Relaxed structures from a DFT study of these cases:
- Nb in place of one Ru atom 1.3 Å below the Al-terminated RuAl(100) surface
- Nb in place of one Ru atom 4.3 Å below the Al-terminated RuAl(100) surface

They can include metastable forms, forms that only their symmetry keeps from distorting, and reference structures, such as a clean host or a free molecule. Many lattices were held, and may come from another functional. Learned potentials proposed many of the starting structures, and made any amorphous part.

A slab (40 Al, 1 Nb and 31 Ru atoms), relaxed in rev-vdW-DF2 with the first 24 atoms held:
72
Lattice="8.4615 0 0 0 8.4615 0 0 0 25.5" pbc="T T F"
Al 0 0 5.5
Al 4.231 0 5.5
Al 2.115 2.115 5.5
Al 6.346 2.115 5.5
Al 0 4.231 5.5
Al 4.231 4.231 5.5
Al 2.115 6.346 5.5
Al 6.346 6.346 5.5
Ru 2.115 0 6.996
Ru 6.346 0 6.996
Ru 0 2.115 6.996
Ru 4.231 2.115 6.996
Ru 2.115 4.231 6.996
Ru 6.346 4.231 6.996
Ru 0 6.346 6.996
Ru 4.231 6.346 6.996
Al 0 0 8.492
Al 4.231 0 8.492
Al 2.115 2.115 8.492
Al 6.346 2.115 8.492
Al 0 4.231 8.492
Al 4.231 4.231 8.492
Al 2.115 6.346 8.492
Al 6.346 6.346 8.492
Ru 2.116 0 9.99
Ru 6.346 0 9.993
Ru 0.003 2.113 9.989
Ru 4.229 2.113 9.989
Ru 2.116 4.231 9.993
Ru 6.346 4.231 9.975
Ru 0.003 6.348 9.989
Ru 4.229 6.348 9.989
Al 0.037 0 11.481
Al 4.196 0 11.482
Al 2.116 2.079 11.481
Al 6.347 2.139 11.475
Al 4.255 4.231 11.475
Al 8.438 4.231 11.476
Al 6.347 6.322 11.476
Al 2.116 6.382 11.482
Ru 6.348 0 12.9
Ru 2.116 4.231 12.9
Ru 0.004 2.112 12.985
Ru 4.228 2.112 12.986
Ru 6.347 4.231 12.989
Ru 0.004 6.349 12.986
Ru 4.229 6.349 12.987
Ru 2.117 0 13.266
Al 4.434 0 14.401
Al 8.264 0 14.403
Al 2.115 2.316 14.402
Al 2.115 6.146 14.402
Al 6.347 2.118 14.455
Al 4.234 4.231 14.455
Al 8.46 4.231 14.455
Al 6.347 6.344 14.455
Nb 2.122 0.001 15.798
Ru 6.346 4.232 16.027
Ru 6.348 0.001 16.09
Ru 0.069 2.048 16.062
Ru 4.162 2.047 16.064
Ru 2.116 4.232 16.09
Ru 0.068 6.415 16.063
Ru 4.162 6.417 16.064
Al 6.347 2.138 17.285
Al 4.253 4.232 17.285
Al 8.44 4.232 17.285
Al 6.347 6.325 17.285
Al 4.296 0.001 17.447
Al 8.406 0.001 17.441
Al 2.115 2.177 17.444
Al 2.115 6.286 17.444

A slab (40 Al, 1 Nb and 31 Ru atoms), relaxed in rev-vdW-DF2 with the first 24 atoms held:
72
Lattice="8.4615 0 0 0 8.4615 0 0 0 25.5" pbc="T T F"
Al 0 0 5.5
Al 4.231 0 5.5
Al 2.115 2.115 5.5
Al 6.346 2.115 5.5
Al 0 4.231 5.5
Al 4.231 4.231 5.5
Al 2.115 6.346 5.5
Al 6.346 6.346 5.5
Ru 2.115 0 6.996
Ru 6.346 0 6.996
Ru 0 2.115 6.996
Ru 4.231 2.115 6.996
Ru 2.115 4.231 6.996
Ru 6.346 4.231 6.996
Ru 0 6.346 6.996
Ru 4.231 6.346 6.996
Al 0 0 8.492
Al 4.231 0 8.492
Al 2.115 2.115 8.492
Al 6.346 2.115 8.492
Al 0 4.231 8.492
Al 4.231 4.231 8.492
Al 2.115 6.346 8.492
Al 6.346 6.346 8.492
Ru 0 2.115 9.931
Ru 4.231 6.345 9.931
Ru 2.117 0 9.991
Ru 6.346 0 9.991
Ru 4.231 2.114 9.996
Ru 2.116 4.229 9.991
Ru 6.346 4.229 9.991
Ru 0.001 6.345 10.196
Al 0.001 0.157 11.409
Al 0.001 4.071 11.411
Al 2.275 6.344 11.41
Al 6.189 6.345 11.41
Al 4.231 0.014 11.509
Al 2.132 2.114 11.509
Al 6.331 2.114 11.509
Al 4.231 4.213 11.509
Nb 0.001 6.346 12.904
Ru 0.001 2.113 13.009
Ru 4.232 2.112 13.024
Ru 2.033 4.312 13.001
Ru 6.431 4.312 13.001
Ru 4.232 6.343 13.009
Ru 2.031 8.374 13
Ru 6.432 8.374 13.001
Al 2.118 2.112 14.48
Al 6.346 2.112 14.48
Al 4.232 4.226 14.481
Al 4.232 8.46 14.48
Al 0.001 0.121 14.564
Al 0.001 4.105 14.563
Al 2.241 6.343 14.564
Al 6.224 6.343 14.564
Ru 0.002 6.343 15.89
Ru 0.002 2.112 16.122
Ru 4.232 2.112 16.055
Ru 2.112 4.232 16.078
Ru 6.353 4.232 16.079
Ru 4.232 6.343 16.123
Ru 2.112 8.453 16.078
Ru 6.353 8.453 16.079
Al 4.232 0.006 17.328
Al 2.126 2.113 17.328
Al 6.339 2.113 17.328
Al 4.232 4.218 17.328
Al 0.002 4.268 17.331
Al 2.076 6.343 17.331
Al 6.388 6.343 17.331
Al 0.001 8.419 17.331
